Relaxed surfaces of La2Ni2In (Pbam)

Miller indices refer to the conventional cell with roughly a = 7.5 Å, b = 15.4 Å, c = 3.9 Å. A slab's termination, or an adsorbate's site, needn't be the most stable one. Unless it was free, the lattice is the bulk crystal's, which may come from another functional.

A (110) slab (8 In, 16 La and 16 Ni atoms), relaxed in r2SCAN:
40
Lattice="3.8891 0 0 0 17.2164 0 0 0 28.5575" pbc="T T F"
In 1.945 16.527 7.854
La 0 6.014 8.663
Ni 1.945 14.001 8.67
In 1.945 8.841 8.942
La 0 11.772 8.859
La 0 2.038 9.246
Ni 1.945 4.248 9.932
La 0 15.352 10.28
Ni 1.945 0.39 10.489
Ni 1.945 6.588 10.632
Ni 1.945 10.795 10.801
Ni 1.945 13.242 10.863
Ni 1.945 2.544 11.629
La 0 8.607 11.692
La 0 4.719 12.223
La 0 12.194 12.71
La 0 0.738 12.984
In 1.945 15.018 13.079
Ni 1.945 10.054 13.426
In 1.945 7.106 14.036
In 1.945 3.01 14.521
Ni 1.945 0.062 15.131
In 1.945 12.315 15.479
La 0 9.378 15.573
La 0 15.139 15.848
La 0 5.397 16.335
La 0 1.509 16.866
Ni 1.945 7.572 16.928
Ni 1.945 14.09 17.694
Ni 1.945 16.537 17.756
Ni 1.945 3.528 17.926
Ni 1.945 9.726 18.068
La 0 11.98 18.277
Ni 1.945 5.868 18.626
La 0 8.078 19.311
In 1.945 1.276 19.616
La 0 15.56 19.698
La 0 4.103 19.895
Ni 1.945 13.331 19.888
In 1.945 10.805 20.704

A (041) slab (16 In, 32 La and 32 Ni atoms), relaxed in r2SCAN:
80
Lattice="7.6193 0 0 0 21.917 0 0 0 25.0975" pbc="T T F"
La 2.067 4.86 8.08
La 3.025 10.359 8.071
La 1.743 15.819 8.08
La 0.785 21.318 8.071
Ni 2.083 2.063 8.287
Ni 3.278 7.434 8.273
Ni 1.726 13.022 8.287
Ni 0.532 18.393 8.273
In 7.036 2.598 8.565
In 0.619 8.014 8.606
In 4.393 13.557 8.565
In 3.19 18.973 8.606
La 4.535 0.235 8.759
La 5.616 5.804 8.819
La 6.894 11.194 8.759
La 5.813 16.762 8.819
Ni 4.249 3.14 9.014
Ni 7.18 14.098 9.014
Ni 5.071 8.858 9.143
Ni 6.358 19.816 9.143
Ni 1.363 10.22 10.329
Ni 2.446 21.179 10.329
Ni 3.343 4.915 10.558
Ni 0.466 15.874 10.558
La 1.978 2.259 10.886
La 1.831 13.218 10.886
In 0.549 5.452 10.987
La 3.012 7.804 10.956
In 4.42 10.933 10.976
In 3.26 16.41 10.987
La 0.798 18.763 10.956
In 7.009 21.892 10.976
La 5.649 3.085 11.626
Ni 5.381 5.941 11.622
La 6.713 8.545 11.584
La 5.78 14.043 11.626
Ni 6.048 16.9 11.622
La 4.716 19.503 11.584
Ni 4.249 0.495 11.655
Ni 7.18 11.454 11.655
Ni 3.37 2.098 13.443
Ni 0.439 13.057 13.443
La 2.904 5.008 13.514
Ni 1.571 7.611 13.475
La 1.84 10.467 13.471
La 0.906 15.966 13.514
Ni 2.239 18.569 13.475
La 1.97 21.426 13.471
In 0.61 2.619 14.121
La 6.822 5.748 14.141
In 4.359 8.1 14.11
In 3.199 13.578 14.121
La 4.607 16.707 14.141
In 7.07 19.059 14.11
La 5.641 0.335 14.211
La 5.788 11.293 14.211
Ni 7.153 8.637 14.539
Ni 4.276 19.595 14.539
Ni 5.173 3.332 14.768
Ni 6.256 14.291 14.768
Ni 1.261 4.695 15.955
Ni 2.549 15.653 15.955
Ni 0.439 10.413 16.084
Ni 3.37 21.371 16.084
La 3.084 2.358 16.338
La 1.806 7.749 16.279
La 0.726 13.317 16.338
La 2.003 18.707 16.279
In 4.429 5.538 16.492
In 3.227 10.954 16.532
In 7 16.497 16.492
In 0.583 21.912 16.532
Ni 5.536 0.53 16.81
Ni 7.088 6.118 16.825
Ni 5.893 11.489 16.81
Ni 4.341 17.076 16.825
La 6.835 3.193 17.026
La 5.877 8.692 17.018
La 4.594 14.152 17.026
La 5.552 19.65 17.018

A (100) slab (8 In, 16 La and 16 Ni atoms), relaxed in r2SCAN with the first 16 atoms held:
40
Lattice="3.8891 0 0 0 15.4386 0 0 0 30.7951" pbc="T T F"
La 0 4.382 12.656
In 1.945 13.456 12.931
Ni 1.945 6.57 13.073
Ni 1.945 8.868 13.912
In 1.945 1.983 14.054
La 0 11.057 14.33
Ni 1.945 4.917 14.949
La 0 7.165 15.356
La 0 14.884 15.439
Ni 1.945 12.636 15.846
La 0 3.337 16.465
In 1.945 9.702 16.741
Ni 1.945 1.149 16.883
Ni 1.945 14.29 17.722
In 1.945 5.737 17.864
La 0 12.101 18.139
La 0 14.652 7.985
Ni 1.945 12.544 8.59
La 0 3.167 8.814
In 1.945 9.87 9.033
Ni 1.945 1.05 9.223
Ni 1.945 14.254 10.216
In 1.945 5.654 10.284
La 0 12.023 10.604
Ni 1.945 2.914 10.867
La 0 0.594 11.523
La 0 8.218 11.501
Ni 1.945 10.432 12.062
Ni 1.945 2.712 18.733
La 0 0.499 19.294
La 0 8.314 19.272
Ni 1.945 10.634 19.928
La 0 4.304 20.191
In 1.945 13.374 20.511
Ni 1.945 6.535 20.58
Ni 1.945 8.769 21.572
In 1.945 2.151 21.762
La 0 10.886 21.982
Ni 1.945 4.825 22.205
La 0 6.933 22.81

A (320) slab (20 In, 40 La and 40 Ni atoms), relaxed in r2SCAN with the first 58 atoms held:
100
Lattice="3.8891 0 0 0 48.7583 0 0 0 30.6611" pbc="T T F"
Ni 1.945 7.88 12.579
La 0 24.718 12.645
Ni 1.945 3.802 12.828
La 0 45.053 12.808
La 0 20.7 12.887
La 0 16.718 13.029
Ni 1.945 42.791 13.124
Ni 1.945 12.063 13.238
In 1.945 27.434 13.224
In 1.945 39.724 13.191
Ni 1.945 14.508 13.317
In 1.945 47.896 13.33
Ni 1.945 32.539 13.43
In 1.945 35.606 13.363
La 0 9.854 13.525
La 0 5.872 13.667
Ni 1.945 22.769 13.726
La 0 30.277 13.747
La 0 1.854 13.909
Ni 1.945 18.692 13.975
Ni 1.945 24.927 14.991
La 0 41.764 15.058
La 0 13.341 15.22
Ni 1.945 20.849 15.241
La 0 37.746 15.3
La 0 33.764 15.442
Ni 1.945 11.079 15.537
In 1.945 8.012 15.603
In 1.945 44.481 15.636
In 1.945 16.184 15.743
Ni 1.945 29.11 15.65
Ni 1.945 31.555 15.729
Ni 1.945 0.828 15.842
In 1.945 3.895 15.776
La 0 26.901 15.937
La 0 22.918 16.08
Ni 1.945 39.816 16.138
La 0 47.324 16.159
La 0 18.901 16.322
Ni 1.945 35.738 16.388
Ni 1.945 41.973 17.404
La 0 10.053 17.47
La 0 30.388 17.633
La 0 6.035 17.712
Ni 1.945 37.895 17.654
La 0 2.052 17.854
Ni 1.945 28.126 17.949
In 1.945 12.769 18.049
In 1.945 25.059 18.016
Ni 1.945 46.156 18.063
Ni 1.945 48.602 18.142
In 1.945 20.941 18.188
In 1.945 33.231 18.155
Ni 1.945 17.874 18.255
La 0 43.947 18.35
La 0 39.965 18.492
Ni 1.945 8.104 18.551
La 0 15.612 18.572
La 0 39.337 7.873
La 0 35.279 8.297
In 1.945 1.232 8.491
In 1.945 42.151 8.508
Ni 1.945 37.413 8.918
La 0 45.056 8.882
Ni 1.945 47.33 8.961
Ni 1.945 33.371 9.527
Ni 1.945 39.695 9.894
La 0 3.608 10.39
La 0 7.622 10.375
Ni 1.945 35.535 10.499
Ni 1.945 43.851 10.677
La 0 48.464 10.658
In 1.945 10.423 10.903
In 1.945 18.35 10.941
In 1.945 30.978 10.855
Ni 1.945 46.244 11.02
La 0 37.644 11.223
La 0 41.618 11.168
La 0 13.298 11.339
Ni 1.945 15.681 11.301
Ni 1.945 5.728 11.356
Ni 1.945 1.754 11.496
La 0 33.548 11.568
La 0 36.002 18.618
Ni 1.945 3.953 19.041
Ni 1.945 10.13 19.895
Ni 1.945 6.192 20.03
La 0 47.356 20.048
Ni 1.945 44.982 20.073
La 0 18.926 20.238
Ni 1.945 14.387 20.364
In 1.945 42.309 20.435
In 1.945 1.46 20.476
Ni 1.945 16.835 20.574
La 0 12.138 20.718
La 0 8.266 20.996
La 0 4.255 21.077
Ni 1.945 13.327 22.45
La 0 15.495 22.364
In 1.945 10.652 22.904
